Relaxed structures from a DFT study of the reaction Zn-O-H* + HfCl4 → Zn-O-HfCl3* + HCl (next cycle's ligand exchange; following O-H* + ZnMe2 → O-ZnMe* + CH4 and then O-ZnMe* + H2O → O-Zn(OH)* + CH4; the grafted Zn is bonded to one O and one OH of the surface) on α-cristobalite SiO2(101) with 4.9 single silanols per nm²

They can include metastable forms and reference structures, such as a clean host or a free molecule. Learned potentials proposed many of the starting structures, and made any amorphous part.

A slab (CH18O64Si32Zn), relaxed in r2SCAN+rVV10 with the first 40 atoms held:
116
Lattice="12.8567 0 0 -2.0524 12.6918 0 0 0 25" pbc="T T F"
H 7.08 2.814 6
H 3.353 5.987 6
H -0.375 9.16 6
H 8.755 12.333 6
H 1.73 0.184 6.474
H 10.859 3.357 6.474
H 7.132 6.53 6.474
H 3.405 9.703 6.474
O 5.86 1.102 7.332
O 2.133 4.275 7.332
O 11.262 7.448 7.332
O 7.535 10.621 7.332
Si 6.589 2.542 7.355
Si 2.862 5.715 7.355
Si -0.866 8.888 7.355
Si 8.264 12.061 7.355
Si 2.254 0.295 7.843
O 9.267 0.518 7.774
Si 11.383 3.467 7.843
O 5.539 3.691 7.774
Si 7.656 6.64 7.843
O 1.812 6.864 7.774
Si 3.929 9.813 7.843
O 10.941 10.037 7.774
O 0 2.816 7.898
O 9.129 5.989 7.898
O 5.402 9.162 7.898
O 1.675 12.335 7.898
Si 5.232 0.017 8.345
O 2.383 1.84 8.29
Si 1.505 3.19 8.345
O 11.512 5.013 8.29
Si 10.634 6.363 8.345
O 7.785 8.186 8.29
Si 6.907 9.536 8.345
O 4.058 11.358 8.29
O 7.806 2.577 8.414
O 4.078 5.75 8.414
O 0.351 8.923 8.414
O 9.481 12.096 8.414
Si 9.106 1.721 8.849
O 10.407 2.677 8.864
Si 5.377 4.89 8.854
O 6.679 5.847 8.863
Si 1.65 8.067 8.855
O 2.955 9.018 8.863
Si 10.78 11.238 8.853
O -0.776 12.194 8.863
O 5.268 0.658 9.819
O 1.527 3.828 9.827
O 10.651 7.006 9.823
O 6.911 10.167 9.832
O 8.923 1.146 10.349
O 10.578 10.665 10.35
O 5.188 4.309 10.35
O 1.449 7.515 10.361
Si 4.567 0.403 11.244
O 0.063 2.176 11.245
O 9.17 5.362 11.234
O 1.738 11.679 11.208
Si 0.859 3.587 11.271
Si 9.971 6.77 11.261
O 5.466 8.523 11.287
Si 6.251 9.939 11.283
O 3.55 1.618 11.549
O -0.151 4.802 11.605
O 8.963 7.986 11.595
O 5.243 11.157 11.623
Si 9.401 1.377 11.878
Si 5.647 4.513 11.891
Si 1.916 7.724 11.9
Si 11.072 10.871 11.88
O 10.863 0.757 12.146
O 7.125 3.918 12.146
O 3.383 7.096 12.136
O -0.317 10.258 12.106
O 9.516 2.944 12.241
O 5.751 6.079 12.264
O 2.042 9.279 12.311
O -1.671 12.439 12.255
O 5.725 0.444 12.379
Si 12.413 1.127 12.38
O 2.013 3.587 12.406
Si 8.67 4.313 12.372
O 11.128 6.776 12.391
Si 4.928 7.461 12.398
O 7.42 9.974 12.404
Si 1.221 10.685 12.4
Si 3.334 2.705 12.733
Si -0.4 5.925 12.747
Si 8.742 9.104 12.748
Si 5.01 12.315 12.728
O 8.338 0.606 12.827
O 4.6 3.709 12.831
O 0.861 6.932 12.843
O 10.016 10.095 12.836
O -0.215 1.799 13.848
O 8.904 4.989 13.836
O 1.496 11.405 13.803
O 5.124 8.102 13.881
H 3.283 0.98 14.147
O 3.021 1.912 14.12
H 0.69 1.749 14.186
H 9.811 4.948 14.17
O -0.755 5.205 14.165
H 6.026 8.095 14.225
O 8.396 8.383 14.167
O 4.689 11.643 14.194
H -0.349 4.351 14.346
H 8.781 7.516 14.332
H 5.374 11.094 14.59
Zn 2.649 10.712 15.037
H 4.456 9.807 16.524
H 3.001 8.818 16.631
C 3.367 9.843 16.572
H 3.08 10.363 17.487

A slab (CH18O64Si32Zn), relaxed in r2SCAN+rVV10 with the first 40 atoms held:
116
Lattice="12.8567 0 0 -2.0524 12.6918 0 0 0 25" pbc="T T F"
H 7.08 2.814 6
H 3.353 5.987 6
H -0.375 9.16 6
H 8.755 12.333 6
H 1.73 0.184 6.474
H 10.859 3.357 6.474
H 7.132 6.53 6.474
H 3.405 9.703 6.474
O 5.86 1.102 7.332
O 2.133 4.275 7.332
O 11.262 7.448 7.332
O 7.535 10.621 7.332
Si 6.589 2.542 7.355
Si 2.862 5.715 7.355
Si -0.866 8.888 7.355
Si 8.264 12.061 7.355
Si 2.254 0.295 7.843
O 9.267 0.518 7.774
Si 11.383 3.467 7.843
O 5.539 3.691 7.774
Si 7.656 6.64 7.843
O 1.812 6.864 7.774
Si 3.929 9.813 7.843
O 10.941 10.037 7.774
O 0 2.816 7.898
O 9.129 5.989 7.898
O 5.402 9.162 7.898
O 1.675 12.335 7.898
Si 5.232 0.017 8.345
O 2.383 1.84 8.29
Si 1.505 3.19 8.345
O 11.512 5.013 8.29
Si 10.634 6.363 8.345
O 7.785 8.186 8.29
Si 6.907 9.536 8.345
O 4.058 11.358 8.29
O 7.806 2.577 8.414
O 4.078 5.75 8.414
O 0.351 8.923 8.414
O 9.481 12.096 8.414
Si 5.38 4.896 8.85
Si 9.105 1.719 8.851
O 10.408 2.674 8.865
O 6.682 5.849 8.864
Si 1.649 8.064 8.855
O 2.953 9.018 8.862
Si 10.778 11.236 8.855
O -0.776 12.193 8.863
O 5.234 0.635 9.842
O 1.526 3.817 9.83
O 10.658 7.007 9.822
O 6.945 10.186 9.816
O 1.457 7.478 10.348
O 8.904 1.154 10.352
O 5.202 4.339 10.358
O 10.563 10.668 10.35
O 0.061 2.144 11.239
O 9.214 5.332 11.231
O 5.447 8.533 11.197
Si 6.254 9.937 11.243
Si 4.559 0.4 11.29
Si 0.845 3.562 11.265
Si 9.988 6.757 11.261
O 1.705 11.696 11.291
O 3.587 1.646 11.64
O -0.173 4.77 11.596
O 8.957 7.953 11.594
O 5.24 11.153 11.561
Si 9.379 1.355 11.887
Si 5.679 4.58 11.886
Si 1.92 7.705 11.886
Si 11.056 10.845 11.886
O 10.846 0.734 12.122
O 3.399 7.096 12.129
O -0.342 10.211 12.089
O 7.138 3.955 12.159
O 9.499 2.917 12.278
O 5.795 6.145 12.262
O 2.031 9.262 12.258
O -1.689 12.411 12.281
O 5.727 0.406 12.428
Si 12.395 1.099 12.371
O 1.997 3.573 12.402
Si 8.693 4.311 12.382
O 11.147 6.773 12.388
Si 4.935 7.51 12.353
O 7.398 9.939 12.384
Si 1.188 10.641 12.44
Si -0.392 5.901 12.739
Si 8.721 9.076 12.741
Si 5.022 12.245 12.731
O 8.32 0.575 12.832
Si 3.366 2.794 12.759
O 4.613 3.817 12.837
O 0.883 6.888 12.828
O 9.99 10.07 12.832
O -0.258 1.8 13.833
O 8.933 5.008 13.838
O 5.157 8.24 13.8
O 1.366 11.251 13.887
H 6.063 8.209 14.141
O 4.748 11.481 14.149
O 3.129 2.109 14.221
H 9.844 4.982 14.163
O -0.746 5.169 14.154
O 8.359 8.346 14.152
H 4.862 10.52 14.157
H 0.593 1.647 14.258
H -0.404 4.277 14.281
H 8.706 7.458 14.293
H 3.782 2.261 14.909
Zn 2.418 12.305 14.884
H 5.849 1.541 15.685
C 5.248 0.773 16.18
H 5.924 0.208 16.824
H 4.509 1.258 16.822

A slab (CH18O64Si32Zn), relaxed in r2SCAN+rVV10 with the first 40 atoms held:
116
Lattice="12.8567 0 0 -2.0524 12.6918 0 0 0 25" pbc="T T F"
H 7.08 2.814 6
H 3.353 5.987 6
H -0.375 9.16 6
H 8.755 12.333 6
H 1.73 0.184 6.474
H 10.859 3.357 6.474
H 7.132 6.53 6.474
H 3.405 9.703 6.474
O 5.86 1.102 7.332
O 2.133 4.275 7.332
O 11.262 7.448 7.332
O 7.535 10.621 7.332
Si 6.589 2.542 7.355
Si 2.862 5.715 7.355
Si -0.866 8.888 7.355
Si 8.264 12.061 7.355
Si 2.254 0.294 7.843
O 9.266 0.518 7.774
Si 11.383 3.467 7.843
O 5.539 3.691 7.774
Si 7.656 6.64 7.843
O 1.812 6.864 7.774
Si 3.929 9.813 7.843
O 10.942 10.037 7.774
O 0 2.816 7.898
O 9.129 5.989 7.898
O 5.402 9.162 7.898
O 1.675 12.335 7.898
Si 5.232 0.017 8.345
O 2.383 1.84 8.29
Si 1.505 3.19 8.345
O 11.512 5.013 8.29
Si 10.634 6.363 8.345
O 7.785 8.186 8.29
Si 6.907 9.536 8.345
O 4.058 11.358 8.29
O 7.806 2.577 8.414
O 4.078 5.75 8.414
O 0.351 8.923 8.414
O 9.48 12.096 8.414
Si 9.106 1.72 8.85
O 10.407 2.677 8.864
Si 5.377 4.89 8.855
O 6.679 5.847 8.864
Si 1.65 8.067 8.857
O 2.955 9.018 8.863
Si 10.779 11.238 8.853
O -0.776 12.194 8.863
O 5.269 0.658 9.82
O 1.527 3.829 9.826
O 10.65 7.005 9.824
O 6.91 10.168 9.831
O 8.925 1.146 10.35
O 5.185 4.306 10.35
O 10.571 10.667 10.349
O 1.457 7.52 10.366
Si 4.564 0.406 11.243
O 0.053 2.182 11.242
O 9.159 5.368 11.236
O 1.729 11.685 11.205
Si 0.853 3.592 11.268
Si 9.966 6.773 11.261
O 5.458 8.528 11.285
Si 6.245 9.942 11.28
O 3.548 1.625 11.542
O -0.153 4.811 11.598
O 8.962 7.994 11.591
O 5.239 11.163 11.616
Si 9.396 1.381 11.881
Si 5.64 4.514 11.891
Si 1.912 7.735 11.909
Si 11.063 10.877 11.879
O -0.326 10.261 12.102
O 10.858 0.765 12.158
O 9.509 2.949 12.24
O 7.118 3.92 12.15
O 3.379 7.112 12.161
O 5.743 6.082 12.255
O 2.032 9.291 12.318
O -1.677 12.445 12.251
O 5.719 0.444 12.381
Si 12.41 1.134 12.381
O 2.007 3.589 12.404
Si 8.662 4.317 12.373
O 11.12 6.776 12.394
Si 4.929 7.468 12.402
O 7.412 9.976 12.403
Si 1.208 10.695 12.399
Si 3.327 2.707 12.729
Si -0.404 5.928 12.746
Si 8.736 9.109 12.745
Si 5.005 12.316 12.728
O 8.33 0.61 12.827
O 4.592 3.714 12.832
O 0.852 6.941 12.843
O 10.007 10.103 12.837
O -0.206 1.808 13.846
O 8.897 4.993 13.838
O 1.466 11.429 13.799
O 5.157 8.105 13.882
H 3.26 0.971 14.129
O 3.01 1.907 14.112
H 0.703 1.764 14.174
H 9.804 4.951 14.171
O -0.752 5.199 14.161
H 6.07 8.107 14.198
O 8.386 8.384 14.162
O 4.684 11.638 14.19
H -0.358 4.336 14.327
H 8.778 7.521 14.332
H 5.355 11.065 14.575
Zn 2.608 10.78 15.062
H 4.011 9.138 16.278
C 3.386 9.974 16.599
H 4.008 10.697 17.13
H 2.633 9.595 17.289

A slab (H16O65Si32Zn), relaxed in r2SCAN+rVV10 with the first 40 atoms held:
114
Lattice="12.8567 0 0 -2.0524 12.6918 0 0 0 25" pbc="T T F"
H 7.08 2.814 6
H 3.353 5.987 6
H -0.375 9.16 6
H 8.755 12.333 6
H 1.73 0.184 6.474
H 10.859 3.357 6.474
H 7.132 6.53 6.474
H 3.405 9.703 6.474
O 5.86 1.102 7.332
O 2.133 4.275 7.332
O 11.262 7.448 7.332
O 7.535 10.621 7.332
Si 6.589 2.542 7.355
Si 2.862 5.715 7.355
Si -0.866 8.888 7.355
Si 8.264 12.061 7.355
Si 2.254 0.294 7.843
O 9.266 0.518 7.774
Si 11.383 3.467 7.843
O 5.539 3.691 7.774
Si 7.656 6.64 7.843
O 1.812 6.864 7.774
Si 3.929 9.813 7.843
O 10.942 10.037 7.774
O 0 2.816 7.898
O 9.129 5.989 7.898
O 5.402 9.162 7.898
O 1.675 12.335 7.898
Si 5.232 0.017 8.345
O 2.383 1.84 8.29
Si 1.505 3.19 8.345
O 11.512 5.013 8.29
Si 10.634 6.363 8.345
O 7.785 8.186 8.29
Si 6.907 9.536 8.345
O 4.058 11.358 8.29
O 7.806 2.577 8.414
O 4.078 5.75 8.414
O 0.351 8.923 8.414
O 9.48 12.096 8.414
Si 9.107 1.72 8.852
O 10.407 2.676 8.865
Si 5.379 4.895 8.853
O 6.681 5.85 8.862
Si 1.649 8.063 8.852
O 2.951 9.021 8.863
Si 10.779 11.236 8.855
O -0.776 12.193 8.863
O 5.226 0.645 9.84
O 1.52 3.828 9.824
O 10.655 7.011 9.82
O 6.935 10.191 9.818
O 1.459 7.452 10.332
O 10.57 10.656 10.346
O 8.925 1.145 10.354
O 5.205 4.338 10.359
O 9.2 5.351 11.236
O 5.45 8.532 11.204
Si 6.258 9.931 11.25
Si 4.532 0.437 11.282
O 0.07 2.168 11.255
Si 0.849 3.59 11.267
Si 9.983 6.77 11.26
O 1.686 11.728 11.302
O -0.177 4.798 11.589
O 8.959 7.973 11.592
O 5.237 11.142 11.589
O 3.584 1.682 11.659
Si 9.409 1.37 11.885
Si 5.674 4.574 11.893
Si 1.929 7.698 11.864
Si 11.065 10.85 11.879
O 3.404 7.088 12.122
O -0.337 10.206 12.097
O 10.868 0.754 12.158
O 7.138 3.95 12.16
O 2.053 9.266 12.18
O -1.668 12.419 12.245
O 9.507 2.932 12.262
O 5.805 6.143 12.26
O 5.718 0.421 12.418
Si 12.428 1.111 12.387
O 2.001 3.631 12.396
Si 8.69 4.319 12.383
O 11.14 6.79 12.39
Si 4.939 7.501 12.356
O 7.402 9.95 12.39
Si 1.199 10.626 12.42
Si -0.393 5.925 12.736
Si 8.73 9.091 12.744
Si 5.027 12.281 12.702
O 8.332 0.588 12.825
Si 3.342 2.82 12.807
O 4.613 3.824 12.846
O 0.882 6.915 12.821
O 9.994 10.09 12.832
O 8.936 4.998 13.844
O 5.154 8.236 13.801
O -0.193 1.774 13.855
O 1.425 11.17 13.893
H 0.703 1.713 14.215
O 3.035 2.183 14.249
H 9.849 4.966 14.166
O -0.751 5.21 14.156
H 6.05 8.173 14.162
O 8.37 8.366 14.158
H 4.855 10.622 14.234
O 4.677 11.571 14.159
H 8.753 7.499 14.326
H -0.309 4.38 14.364
Zn 2.613 12.283 14.637
H 3.782 1.928 14.864
O 4.89 1.056 15.665
H 5.797 1.349 15.779

A slab (H16O65Si32Zn), relaxed in r2SCAN+rVV10 with the first 40 atoms held:
114
Lattice="12.8567 0 0 -2.0524 12.6918 0 0 0 25" pbc="T T F"
H 7.08 2.814 6
H 3.353 5.987 6
H -0.375 9.16 6
H 8.755 12.333 6
H 1.73 0.184 6.474
H 10.859 3.357 6.474
H 7.132 6.53 6.474
H 3.405 9.703 6.474
O 5.86 1.102 7.332
O 2.133 4.275 7.332
O 11.262 7.448 7.332
O 7.535 10.621 7.332
Si 6.589 2.542 7.355
Si 2.862 5.715 7.355
Si -0.866 8.888 7.355
Si 8.264 12.061 7.355
Si 2.254 0.294 7.843
O 9.266 0.518 7.774
Si 11.383 3.467 7.843
O 5.539 3.691 7.774
Si 7.656 6.64 7.843
O 1.812 6.864 7.774
Si 3.929 9.813 7.843
O 10.942 10.037 7.774
O 0 2.816 7.898
O 9.129 5.989 7.898
O 5.402 9.162 7.898
O 1.675 12.335 7.898
Si 5.232 0.017 8.345
O 2.383 1.84 8.29
Si 1.505 3.19 8.345
O 11.512 5.013 8.29
Si 10.634 6.363 8.345
O 7.785 8.186 8.29
Si 6.907 9.536 8.345
O 4.058 11.358 8.29
O 7.806 2.577 8.414
O 4.078 5.75 8.414
O 0.351 8.923 8.414
O 9.48 12.096 8.414
Si 9.107 1.72 8.853
O 10.408 2.675 8.865
Si 5.379 4.896 8.853
O 6.681 5.85 8.862
Si 1.649 8.063 8.851
O 2.951 9.02 8.863
Si 10.778 11.236 8.855
O -0.776 12.193 8.863
O 5.228 0.638 9.844
O 1.52 3.824 9.826
O 10.656 7.01 9.82
O 6.94 10.191 9.817
O 1.455 7.454 10.333
O 10.569 10.656 10.347
O 8.923 1.15 10.357
O 5.202 4.343 10.359
O 9.199 5.346 11.232
O 5.44 8.536 11.194
Si 6.254 9.933 11.244
Si 4.526 0.429 11.282
O 0.06 2.165 11.25
Si 0.843 3.585 11.266
Si 9.981 6.766 11.259
O 1.666 11.727 11.295
O -0.18 4.795 11.586
O 8.954 7.968 11.588
O 5.236 11.149 11.573
O 3.589 1.683 11.658
Si 9.396 1.371 11.891
Si 5.667 4.582 11.894
Si 1.92 7.7 11.865
Si 11.054 10.849 11.883
O 3.397 7.093 12.123
O -0.349 10.206 12.11
O 10.857 0.757 12.166
O 7.13 3.959 12.159
O 2.041 9.269 12.184
O 9.495 2.933 12.274
O 5.799 6.153 12.261
Si 4.931 7.509 12.35
O -1.682 12.419 12.251
O 5.697 0.391 12.434
Si 12.417 1.113 12.387
O 1.99 3.617 12.4
Si 8.681 4.323 12.384
O 11.136 6.786 12.39
O 7.392 9.943 12.389
Si 1.188 10.63 12.422
Si -0.397 5.92 12.734
Si 8.721 9.084 12.742
Si 5.023 12.268 12.708
O 8.318 0.585 12.824
Si 3.341 2.821 12.804
O 4.599 3.839 12.843
O 0.875 6.913 12.82
O 9.981 10.088 12.832
O 8.929 5.018 13.838
O 5.145 8.255 13.792
O -0.197 1.782 13.852
O 1.424 11.184 13.89
O 4.689 11.518 14.146
H 0.702 1.72 14.205
O 3.043 2.176 14.247
H 9.839 4.977 14.166
O -0.749 5.199 14.153
H 6.042 8.197 14.151
O 8.364 8.351 14.152
H 4.828 10.558 14.171
H -0.332 4.35 14.336
H 8.716 7.466 14.294
Zn 2.633 12.306 14.591
H 3.798 1.943 14.858
O 5.066 1.145 15.472
H 5.315 1.081 16.395

A slab (H16O65Si32Zn), relaxed in r2SCAN+rVV10 with the first 40 atoms held:
114
Lattice="12.8567 0 0 -2.0524 12.6918 0 0 0 25" pbc="T T F"
H 7.08 2.814 6
H 3.353 5.987 6
H -0.375 9.16 6
H 8.755 12.333 6
H 1.73 0.184 6.474
H 10.859 3.357 6.474
H 7.132 6.53 6.474
H 3.405 9.703 6.474
O 5.86 1.102 7.332
O 2.133 4.275 7.332
O 11.262 7.448 7.332
O 7.535 10.621 7.332
Si 6.589 2.542 7.355
Si 2.862 5.715 7.355
Si -0.866 8.888 7.355
Si 8.264 12.061 7.355
Si 2.254 0.294 7.843
O 9.266 0.518 7.774
Si 11.383 3.467 7.843
O 5.539 3.691 7.774
Si 7.656 6.64 7.843
O 1.812 6.864 7.774
Si 3.929 9.813 7.843
O 10.942 10.037 7.774
O 0 2.816 7.898
O 9.129 5.989 7.898
O 5.402 9.162 7.898
O 1.675 12.335 7.898
Si 5.232 0.017 8.345
O 2.383 1.84 8.29
Si 1.505 3.19 8.345
O 11.512 5.013 8.29
Si 10.634 6.363 8.345
O 7.785 8.186 8.29
Si 6.907 9.536 8.345
O 4.058 11.358 8.29
O 7.806 2.577 8.414
O 4.078 5.75 8.414
O 0.351 8.923 8.414
O 9.48 12.096 8.414
Si 9.106 1.72 8.849
O 10.408 2.675 8.864
Si 5.375 4.889 8.853
O 6.679 5.845 8.865
Si 1.652 8.067 8.855
O 2.954 9.022 8.864
Si 10.779 11.239 8.851
O -0.774 12.193 8.863
O 5.278 0.661 9.821
O 1.538 3.836 9.822
O 10.628 6.998 9.831
O 6.918 10.165 9.829
O 8.927 1.138 10.348
O 5.16 4.292 10.338
O 10.576 10.672 10.348
O 1.472 7.518 10.366
Si 4.576 0.397 11.241
O 0.068 2.19 11.231
O 1.741 11.676 11.184
Si 0.87 3.598 11.266
O 9.186 5.377 11.31
Si 9.982 6.788 11.296
O 5.499 8.499 11.295
Si 6.279 9.913 11.284
O 3.561 1.603 11.57
O -0.128 4.817 11.604
O 8.989 8.013 11.645
O 5.247 11.126 11.613
Si 9.421 1.375 11.872
Si 5.655 4.487 11.869
Si 1.951 7.716 11.901
Si 11.079 10.891 11.872
O 10.883 0.752 12.136
O 7.125 3.856 12.068
O -0.312 10.255 12.081
O 9.524 2.937 12.238
O 5.775 6.048 12.237
O 3.416 7.1 12.159
O -1.633 12.461 12.234
O 2.07 9.285 12.308
O 5.735 0.405 12.383
Si 12.431 1.138 12.366
O 2.027 3.586 12.397
Si 8.646 4.29 12.389
O 11.17 6.793 12.392
Si 4.978 7.438 12.422
O 7.443 9.986 12.399
Si 1.217 10.679 12.364
Si 3.341 2.706 12.739
Si 5.04 12.3 12.695
O 8.361 0.584 12.822
O 4.616 3.695 12.832
Si -0.37 5.933 12.758
Si 8.774 9.141 12.798
O 0.893 6.943 12.851
O 10.04 10.143 12.852
O -0.201 1.815 13.833
O 1.521 11.376 13.785
O 8.729 4.883 13.892
O 5.34 8.027 13.875
O 3.013 1.929 14.133
H 3.294 1.005 14.187
H 0.704 1.78 14.171
O -0.675 5.208 14.18
H 9.586 5.17 14.223
O 4.725 11.597 14.174
H -0.428 4.281 14.27
O 8.588 8.501 14.269
H 7.737 8.08 14.437
H 4.702 8.427 14.526
Zn 2.907 10.551 14.618
H 5.445 11.106 14.591
O 3.801 9.297 15.56
H 3.253 8.729 16.107

A slab (H16O65Si32Zn), relaxed in r2SCAN+rVV10 with the first 40 atoms held:
114
Lattice="12.8567 0 0 -2.0524 12.6918 0 0 0 25" pbc="T T F"
H 7.08 2.814 6
H 3.353 5.987 6
H -0.375 9.16 6
H 8.755 12.333 6
H 1.73 0.184 6.474
H 10.859 3.357 6.474
H 7.132 6.53 6.474
H 3.405 9.703 6.474
O 5.86 1.102 7.332
O 2.133 4.275 7.332
O 11.262 7.448 7.332
O 7.535 10.621 7.332
Si 6.589 2.542 7.355
Si 2.862 5.715 7.355
Si -0.866 8.888 7.355
Si 8.264 12.061 7.355
Si 2.254 0.294 7.843
O 9.266 0.518 7.774
Si 11.383 3.467 7.843
O 5.539 3.691 7.774
Si 7.656 6.64 7.843
O 1.812 6.864 7.774
Si 3.929 9.813 7.843
O 10.942 10.037 7.774
O 0 2.816 7.898
O 9.129 5.989 7.898
O 5.402 9.162 7.898
O 1.675 12.335 7.898
Si 5.232 0.017 8.345
O 2.383 1.84 8.29
Si 1.505 3.19 8.345
O 11.512 5.013 8.29
Si 10.634 6.363 8.345
O 7.785 8.186 8.29
Si 6.907 9.536 8.345
O 4.058 11.358 8.29
O 7.806 2.577 8.414
O 4.078 5.75 8.414
O 0.351 8.923 8.414
O 9.48 12.096 8.414
Si 9.106 1.72 8.849
O 10.408 2.675 8.864
Si 5.375 4.889 8.853
O 6.678 5.845 8.865
Si 1.653 8.067 8.855
O 2.954 9.023 8.863
Si 10.779 11.239 8.851
O -0.774 12.193 8.863
O 5.277 0.662 9.82
O 1.537 3.837 9.822
O 10.628 6.998 9.83
O 6.916 10.165 9.83
O 8.928 1.137 10.348
O 5.16 4.289 10.336
O 10.577 10.672 10.349
O 1.476 7.518 10.366
Si 4.575 0.404 11.241
O 0.064 2.196 11.234
O 1.738 11.683 11.188
Si 0.867 3.603 11.266
O 9.179 5.385 11.308
Si 9.979 6.793 11.295
O 5.49 8.51 11.304
Si 6.277 9.92 11.286
O 3.561 1.612 11.567
O -0.129 4.824 11.603
O 8.989 8.021 11.641
O 5.249 11.137 11.614
Si 9.422 1.38 11.871
Si 5.655 4.489 11.866
Si 1.951 7.72 11.902
Si 11.079 10.893 11.873
O 10.882 0.756 12.139
O 7.124 3.858 12.069
O -0.311 10.258 12.083
O 9.527 2.944 12.23
O 5.777 6.053 12.223
O 3.415 7.103 12.167
O -1.634 12.464 12.23
O 2.072 9.29 12.304
O 5.733 0.413 12.383
Si 12.431 1.14 12.368
O 2.025 3.592 12.398
Si 8.645 4.294 12.387
O 11.166 6.796 12.393
Si 4.979 7.439 12.424
O 7.442 9.992 12.399
Si 1.217 10.683 12.366
Si 3.34 2.713 12.737
Si 5.04 12.31 12.696
O 8.36 0.595 12.824
O 4.614 3.704 12.831
Si -0.372 5.939 12.758
O 0.89 6.951 12.85
Si 8.773 9.146 12.797
O 10.04 10.147 12.853
O -0.199 1.814 13.835
O 1.522 11.376 13.789
O 8.733 4.882 13.891
O 5.349 8.008 13.883
O 3.011 1.936 14.131
H 3.3 1.016 14.19
H 0.707 1.778 14.172
O -0.676 5.215 14.18
H 9.59 5.165 14.225
O 4.724 11.61 14.175
H -0.415 4.293 14.278
O 8.584 8.501 14.264
H 7.729 8.085 14.429
H 4.718 8.428 14.529
Zn 2.911 10.556 14.62
H 5.447 11.137 14.608
O 3.821 9.31 15.556
H 3.285 8.744 16.117

A slab (H16O65Si32Zn), relaxed in r2SCAN+rVV10 with the first 40 atoms held:
114
Lattice="12.8567 0 0 -2.0524 12.6918 0 0 0 27.5" pbc="T T F"
H 7.08 2.814 6
H 3.353 5.987 6
H -0.375 9.16 6
H 8.755 12.333 6
H 1.73 0.184 6.474
H 10.859 3.357 6.474
H 7.132 6.53 6.474
H 3.405 9.703 6.474
O 5.86 1.102 7.332
O 2.133 4.275 7.332
O 11.262 7.448 7.332
O 7.535 10.621 7.332
Si 6.589 2.542 7.355
Si 2.862 5.715 7.355
Si -0.866 8.888 7.355
Si 8.264 12.061 7.355
Si 2.254 0.294 7.843
O 9.266 0.518 7.774
Si 11.383 3.467 7.843
O 5.539 3.691 7.774
Si 7.656 6.64 7.843
O 1.812 6.864 7.774
Si 3.929 9.813 7.843
O 10.942 10.037 7.774
O 0 2.816 7.898
O 9.129 5.989 7.898
O 5.402 9.162 7.898
O 1.675 12.335 7.898
Si 5.232 0.017 8.345
O 2.383 1.84 8.29
Si 1.505 3.19 8.345
O 11.512 5.013 8.29
Si 10.634 6.363 8.345
O 7.785 8.186 8.29
Si 6.907 9.536 8.345
O 4.058 11.358 8.29
O 7.806 2.577 8.414
O 4.078 5.75 8.414
O 0.351 8.923 8.414
O 9.48 12.096 8.414
Si 9.108 1.72 8.851
O 10.407 2.676 8.865
Si 5.379 4.895 8.853
O 6.681 5.85 8.862
Si 1.649 8.062 8.852
O 2.951 9.02 8.862
Si 10.779 11.236 8.855
O -0.776 12.193 8.863
O 5.226 0.644 9.84
O 1.519 3.827 9.824
O 10.655 7.01 9.821
O 6.936 10.191 9.817
O 1.46 7.451 10.333
O 10.571 10.656 10.346
O 8.926 1.146 10.354
O 5.204 4.339 10.36
O 9.202 5.35 11.238
O 5.453 8.529 11.201
Si 6.259 9.93 11.248
Si 4.531 0.436 11.282
O 0.069 2.169 11.256
Si 0.848 3.591 11.268
Si 9.984 6.77 11.262
O 1.683 11.728 11.3
O -0.177 4.799 11.591
O 8.959 7.973 11.593
O 5.236 11.141 11.586
O 3.585 1.682 11.66
Si 9.408 1.368 11.885
Si 5.674 4.574 11.894
Si 1.93 7.699 11.864
Si 11.065 10.85 11.879
O 3.405 7.089 12.123
O -0.337 10.206 12.098
O 10.868 0.753 12.158
O 7.139 3.949 12.157
O 2.053 9.267 12.179
O -1.669 12.419 12.245
O 9.506 2.93 12.264
O 5.805 6.143 12.262
O 5.716 0.416 12.419
Si 12.427 1.111 12.388
O 2.001 3.63 12.396
Si 8.689 4.318 12.383
O 11.141 6.791 12.392
Si 4.94 7.502 12.355
O 7.401 9.951 12.389
Si 1.198 10.627 12.42
Si -0.392 5.927 12.738
Si 8.73 9.091 12.745
Si 5.027 12.277 12.702
O 8.33 0.586 12.824
Si 3.342 2.82 12.807
O 4.614 3.823 12.847
O 0.883 6.916 12.822
O 9.994 10.09 12.832
O 8.932 4.996 13.845
O 5.156 8.24 13.799
O -0.194 1.771 13.857
O 1.426 11.171 13.891
H 0.702 1.711 14.217
O 3.034 2.183 14.249
H 9.843 4.963 14.171
O -0.748 5.214 14.159
H 6.053 8.179 14.158
O 8.367 8.369 14.158
H 4.854 10.614 14.228
O 4.68 11.565 14.158
H 8.756 7.506 14.334
H -0.297 4.391 14.375
Zn 2.611 12.288 14.635
H 3.782 1.93 14.864
O 4.897 1.059 15.662
H 5.805 1.353 15.765
